Relaxed structures from a DFT study of the aqueous cleavage of the Si-N bond of Si(NH2)(OH)2-NHSiH3 (a cluster model of silicon nitride) by HF2⁻; 3 further explicit waters

They can include metastable forms and fragments. Learned potentials proposed many of the starting structures.

The reactants' complex (2 F, 15 H, 2 N, 5 O and 2 Si atoms, charge -1, singlet), relaxed in B3LYP-D4 in a continuum of water:
26
pbc="F F F"
N 1.084 0.699 -0.012
Si 0.53 -1.041 0.007
O 1.319 -1.737 1.239
O -1.071 -0.987 0.158
N 0.985 -1.781 -1.453
Si 0.024 -2.037 -2.879
F -2.465 0.999 -0.275
F 0.664 1.758 2.37
O 1.114 -0.458 3.554
O -1.892 2.355 1.966
O -0.683 2.03 -1.858
H 2.082 0.785 -0.239
H 0.936 1.174 0.932
H 1.246 -1.321 2.149
H -1.66 -0.16 -0.02
H 1.944 -2.13 -1.505
H -0.785 -0.828 -3.171
H 0.948 -2.308 -4.005
H -0.91 -3.185 -2.744
H 0.56 1.254 -0.725
H 0.905 0.45 3.173
H 0.325 -0.718 4.053
H -0.942 2.137 2.132
H -2.121 1.867 1.14
H -1.443 1.679 -1.314
H -0.696 1.503 -2.671

The products' complex (2 F, 15 H, 2 N, 5 O and 2 Si atoms, charge -1, singlet), relaxed in B3LYP-D4 in a continuum of water:
26
pbc="F F F"
N -1.262 2.102 0.138
Si -1.648 0.217 -0.11
O -3.131 0.703 -0.718
O -1.449 0.042 1.551
N 0.842 -2.352 -1.589
Si 1.742 -2.568 -0.11
F -2.045 -1.447 -0.289
F 1.254 2.818 1.108
O 1.947 1.739 -1.166
O -0.334 0.12 -1.119
O 1.117 0.705 2.614
H -1.95 2.541 0.756
H -1.319 2.603 -0.753
H 1.773 2.2 -0.302
H -1.621 -0.859 1.862
H 0.098 -3.031 -1.763
H 2.486 -3.854 -0.024
H 0.78 -2.511 1.015
H 2.714 -1.455 -0.015
H 1.401 -2.269 -2.441
H -3.704 -0.031 -0.98
H 0.239 0.387 2.321
H -0.32 2.317 0.535
H -0.012 -0.794 -1.353
H 1.17 1.144 -1.24
H 1.235 1.534 2.072

An intermediate (2 F, 15 H, 2 N, 5 O and 2 Si atoms, charge -1, singlet), relaxed in B3LYP-D4 in a continuum of water:
26
pbc="F F F"
N -0.139 -0.174 0.757
Si 0.529 0.934 -0.744
O 1.105 -0.401 -1.547
O -1.092 1.348 -0.982
N 1.521 1.825 0.364
Si 2.517 3.183 -0.018
F -1.724 -2.486 0.123
F 1.033 1.958 -2.031
O -3.021 -0.692 -1.33
O 0.626 -3.007 -0.803
O -2.112 -2.594 2.703
H 0.622 -0.619 1.279
H -0.772 -0.942 0.472
H -2.395 0.057 -1.243
H -1.216 1.99 -1.696
H 1.535 1.551 1.344
H 1.759 4.349 -0.544
H 3.17 3.609 1.25
H 3.594 2.878 -0.996
H -0.293 -2.897 -0.426
H -2.59 -1.41 -0.805
H 0.954 -1.311 -1.2
H -0.659 0.396 1.431
H 1.166 -3.33 -0.066
H -1.975 -2.547 1.719
H -2.142 -1.669 2.99

An intermediate (2 F, 15 H, 2 N, 5 O and 2 Si atoms, charge -1, singlet), relaxed in B3LYP-D4 in a continuum of water:
26
pbc="F F F"
N -1.073 -1.355 -2.724
Si -0.178 -0.68 -1.126
O -1.162 0.604 -1.09
O -0.508 -2.108 -0.382
N 0.96 -0.091 0.377
Si 2.653 -0.68 0.428
F 1.176 -0.583 -2.071
F -0.305 -1.798 2.12
O -1.443 2.082 0.887
O 1.018 2.86 0.755
O -2.101 0.108 2.626
H -1.047 -0.685 -3.498
H -0.659 -2.226 -3.071
H 0.018 2.676 0.81
H -0.432 -2.098 0.626
H 0.485 -0.439 1.235
H 3.463 0.155 -0.48
H 3.142 -0.539 1.819
H 2.672 -2.1 0.026
H 1.149 3.304 -0.096
H -2.155 2.717 0.724
H -1.279 1.249 -0.242
H -2.061 -1.552 -2.537
H 0.977 0.945 0.441
H -1.442 -0.608 2.448
H -1.869 0.843 1.993

An intermediate (2 F, 15 H, 2 N, 5 O and 2 Si atoms, charge -1, singlet), relaxed in B3LYP-D4 in a continuum of water:
26
pbc="F F F"
N 0.985 2.297 -1.285
Si -0.309 0.916 -0.723
O 0.784 -0.237 -0.603
O -0.764 1.929 0.499
N -1.826 -0.343 -0.327
Si -1.405 -2.062 -0.583
F -1.042 1.174 -2.185
F -2.278 0.706 2.155
O -0.505 -0.741 3.446
O 1.735 -0.889 1.742
O 2.909 -0.403 -2.123
H 1.49 2.022 -2.133
H 1.693 2.445 -0.56
H 0.269 -0.788 2.842
H -1.377 1.54 1.192
H -2.646 -0.082 -0.887
H -2.679 -2.827 -0.513
H -0.832 -2.246 -1.93
H -0.522 -2.533 0.497
H 1.988 -1.822 1.676
H -1.178 -0.192 2.963
H 1.365 -0.654 0.831
H 0.556 3.208 -1.472
H -2.117 -0.167 0.662
H 2.098 -0.321 -1.529
H 3.61 0.069 -1.651
